Relaxed structures from a DFT study of a vacancy of O at the 180° domain wall on (010) in polar orthorhombic (Pca21) HfO2

They can include metastable forms and reference structures, such as a clean host or a free molecule. Learned potentials proposed many of the starting structures, and made any amorphous part.

The defect with the wall at one place (Hf56O111, charge +2), relaxed in r2SCAN+rVV10:
167
Lattice="5.0433 5.2312 0 -5.0433 5.2312 0 0.0001 0.0002 35.0619" pbc="T T T"
O -1.215 1.367 0.228
O -3.738 6.482 0.23
O 1.305 6.481 0.23
O -1.215 6.598 0.228
Hf 0.082 2.8 1.148
Hf 0.082 8.031 1.148
Hf -2.44 5.053 1.15
Hf 2.603 5.053 1.15
O -3.089 3.287 2.107
O 1.954 3.287 2.107
O -0.566 4.571 2.107
O -0.566 9.802 2.107
O -0.554 1.959 2.886
O -3.073 5.903 2.887
O 1.97 5.903 2.887
O -0.553 7.19 2.886
Hf 0.105 0.186 3.824
Hf 0.105 5.418 3.824
Hf -2.416 7.679 3.825
Hf 2.627 7.679 3.826
O -1.166 3.869 4.791
O -3.687 4.002 4.791
O 1.356 4.002 4.791
O -1.166 9.1 4.792
O -1.153 1.249 5.217
O -1.153 6.48 5.218
O -3.676 6.624 5.217
O 1.368 6.623 5.218
Hf 0.101 2.804 6.135
Hf -2.421 5.074 6.138
Hf 2.623 5.073 6.138
Hf 0.102 8.034 6.137
O -3.103 3.321 7.144
O 1.937 3.322 7.143
O -0.581 4.559 7.144
O -0.58 9.791 7.143
O -0.561 1.957 7.881
O -3.08 5.928 7.882
O 1.966 5.924 7.886
O -0.558 7.19 7.884
Hf 0.12 0.2 8.81
Hf 0.121 5.423 8.813
Hf -2.402 7.696 8.814
Hf 2.645 7.693 8.812
O -1.154 3.867 9.813
O -3.675 4.021 9.812
O 1.364 4.019 9.819
O -1.156 9.113 9.813
O -1.122 1.255 10.242
O -1.125 6.488 10.228
O -3.649 6.646 10.224
O 1.398 6.645 10.232
Hf 0.119 2.808 11.143
Hf -2.401 5.089 11.125
Hf 2.641 5.091 11.139
Hf 0.124 8.054 11.116
O -3.101 3.346 12.181
O 1.949 3.34 12.165
O -0.563 4.568 12.15
O -0.569 9.795 12.178
O -0.538 1.971 12.944
O -3.064 5.932 12.875
O 2.004 5.944 12.907
O -0.53 7.204 12.882
Hf 0.15 0.205 13.825
Hf -2.388 2.491 13.825
Hf 0.137 5.463 13.788
Hf -2.34 7.698 13.784
O -1.133 3.922 14.8
O 1.388 4.054 14.805
O -3.655 4.055 14.888
O -1.139 9.118 14.856
O -1.097 6.455 15.245
O -3.589 6.674 15.179
O 1.412 6.688 15.233
O -1.074 1.318 15.383
Hf 0.231 2.894 15.997
Hf -2.407 5.09 16.18
Hf 2.649 5.12 16.192
Hf 0.103 8.03 16.186
O 1.892 3.376 17.202
O 4.386 4.594 17.247
O -3.223 3.397 17.302
O -0.684 4.286 17.288
O -3.333 6.039 17.797
O -0.663 7.058 17.837
O 1.911 6.007 17.867
Hf 0.106 5.347 18.886
Hf -2.425 7.652 18.885
Hf -4.852 5.198 18.951
Hf 2.486 7.705 18.983
O -1.133 3.741 19.844
O 1.404 4.004 19.832
O -3.644 3.963 19.938
O 3.896 6.411 19.911
O -1.117 8.953 19.874
O -1.163 6.369 20.213
O -3.677 6.573 20.246
O 1.344 6.596 20.28
Hf 0.15 2.763 21.243
Hf -2.375 5.037 21.324
Hf 2.657 5.03 21.25
Hf 0.085 7.951 21.32
O -0.554 9.786 22.144
O -3.104 3.261 22.204
O 1.973 3.277 22.165
O -0.546 4.526 22.183
O -0.65 1.87 22.845
O -3.137 5.901 22.944
O 1.903 5.88 22.914
O -0.645 7.119 22.949
Hf 0.051 0.151 23.947
Hf 2.572 7.637 23.948
Hf 0.059 5.372 23.966
Hf -2.476 7.648 23.971
O 1.265 3.832 24.83
O -1.256 3.959 24.818
O 3.787 3.968 24.815
O 1.263 9.065 24.827
O 1.288 1.337 25.28
O -1.228 6.463 25.29
O 3.826 6.466 25.261
O 1.298 6.565 25.276
Hf 0.001 2.776 26.26
Hf -2.52 5.027 26.255
Hf 2.53 5.032 26.256
Hf 0.005 8.008 26.254
O -1.87 3.255 27.16
O 0.653 4.556 27.159
O -1.87 8.488 27.157
O 0.649 9.786 27.162
O 0.668 1.927 27.943
O -1.86 5.887 27.942
O 3.193 5.893 27.935
O 0.669 7.156 27.939
Hf 0.011 0.161 28.934
Hf 0.008 5.392 28.931
Hf -2.512 7.658 28.933
Hf 2.53 7.658 28.935
O 1.266 3.846 29.84
O -1.257 3.977 29.84
O 3.786 3.978 29.838
O 1.266 9.076 29.841
O -1.24 1.359 30.274
O -3.762 6.466 30.277
O 1.281 6.465 30.274
O -1.239 6.591 30.275
Hf 0.009 2.785 31.241
Hf -2.512 5.045 31.244
Hf 2.53 5.045 31.243
Hf 0.008 8.016 31.242
O -1.856 3.272 32.173
O -4.38 4.562 32.172
O 0.663 4.562 32.172
O -1.856 8.503 32.173
O 0.681 1.946 32.955
O -1.842 5.893 32.955
O 3.201 5.892 32.955
O 0.682 7.176 32.954
Hf 0.033 0.179 33.918
Hf 0.033 5.41 33.918
Hf -2.489 7.664 33.92
Hf 2.555 7.664 33.92
O -1.19 3.864 34.833
O -3.711 3.984 34.831
O 1.333 3.984 34.831
O -1.19 9.095 34.833
